Relaxed structures from a DFT study of the aqueous cleavage of the Si-O bond of Si(CH3)2-O in the ring Si(CH3)2O(SiH2O)2 (a cluster model of a low-k organosilicate) by HF; 3 further explicit waters

They can include metastable forms and fragments. Learned potentials proposed many of the starting structures.

The reactants' complex (2 C, 1 F, 17 H, 6 O and 3 Si atoms, singlet), relaxed in B3LYP-D4 in a continuum of water:
29
pbc="F F F"
C 1.591 -1.681 -0.208
Si -0.157 -1.385 0.287
C -1.081 -2.886 0.836
O -0.986 -0.663 -0.98
Si -2.324 0.31 -0.938
O -2.387 0.954 0.581
Si -1.431 0.803 1.917
O -0.209 -0.234 1.506
F -0.48 3.826 -0.507
O 2.201 1.302 1.511
O 1.466 2.426 -0.877
O 0.862 0.557 -2.788
H 2.088 -0.749 -0.516
H 2.152 -2.114 0.636
H 1.63 -2.394 -1.047
H -0.59 -3.345 1.71
H -2.116 -2.629 1.118
H -1.12 -3.635 0.029
H -2.163 1.377 -1.94
H -3.544 -0.486 -1.168
H -0.844 2.105 2.277
H -2.235 0.235 3.016
H 1.29 1.718 -1.546
H 1.466 0.67 1.64
H 2.996 0.752 1.451
H 0.318 3.222 -0.654
H 1.759 1.977 -0.045
H 0.241 -0.011 -2.29
H 1.606 -0.024 -3.011

The products' complex (2 C, 1 F, 17 H, 6 O and 3 Si atoms, singlet), relaxed in B3LYP-D4 in a continuum of water:
29
pbc="F F F"
C -2.296 -0.612 -2.161
Si -1.187 0.688 -1.479
C -1.009 2.237 -2.461
O 0.287 0.02 -1.148
Si 1.858 0.439 -0.871
O 1.976 1.26 0.536
Si 1.503 1.474 2.096
O 0.973 0.071 2.767
F -1.785 1.12 -0.012
O 2.065 -2.368 1.933
O -1.425 -0.85 2.108
O -0.186 -2.543 0.315
H -2.352 -1.476 -1.481
H -1.918 -0.96 -3.135
H -3.314 -0.214 -2.307
H -0.565 2.016 -3.445
H -1.993 2.705 -2.623
H -0.36 2.961 -1.943
H 2.627 -0.815 -0.795
H 2.334 1.324 -1.952
H 2.688 1.901 2.863
H 0.426 2.488 2.112
H 0.039 -0.24 2.563
H 2.096 -2.998 2.669
H 1.781 -1.517 2.337
H -1.095 -1.524 1.462
H -1.805 -0.151 1.548
H -0.008 -1.85 -0.346
H 0.642 -2.586 0.851

An intermediate (2 C, 1 F, 17 H, 6 O and 3 Si atoms, singlet), relaxed in B3LYP-D4 in a continuum of water:
29
pbc="F F F"
C -1.978 -0.053 -2.258
Si -1.211 -0.251 -0.555
C -1.836 0.668 0.957
O 0.154 -1.297 -0.424
Si 1.455 -1.606 -1.37
O 1.826 -0.252 -2.234
Si 1.14 1.259 -2.091
O 0.031 1.18 -0.911
F -2.213 -1.641 -0.15
O 1.252 1.878 1.326
O 1.168 0.172 3.118
O 0.422 -2.039 2.172
H -1.302 -0.449 -3.036
H -2.15 1.008 -2.495
H -2.931 -0.595 -2.348
H -1.634 1.747 0.927
H -2.92 0.51 1.067
H -1.361 0.258 1.863
H 2.587 -1.977 -0.494
H 1.161 -2.693 -2.329
H 0.569 1.61 -3.413
H 2.207 2.224 -1.74
H 0.868 -0.755 2.734
H 0.742 1.623 0.494
H 0.305 -1.872 1.202
H 0.506 0.44 3.78
H 1.17 0.911 2.333
H 0.858 2.709 1.634
H 1.113 -2.717 2.242
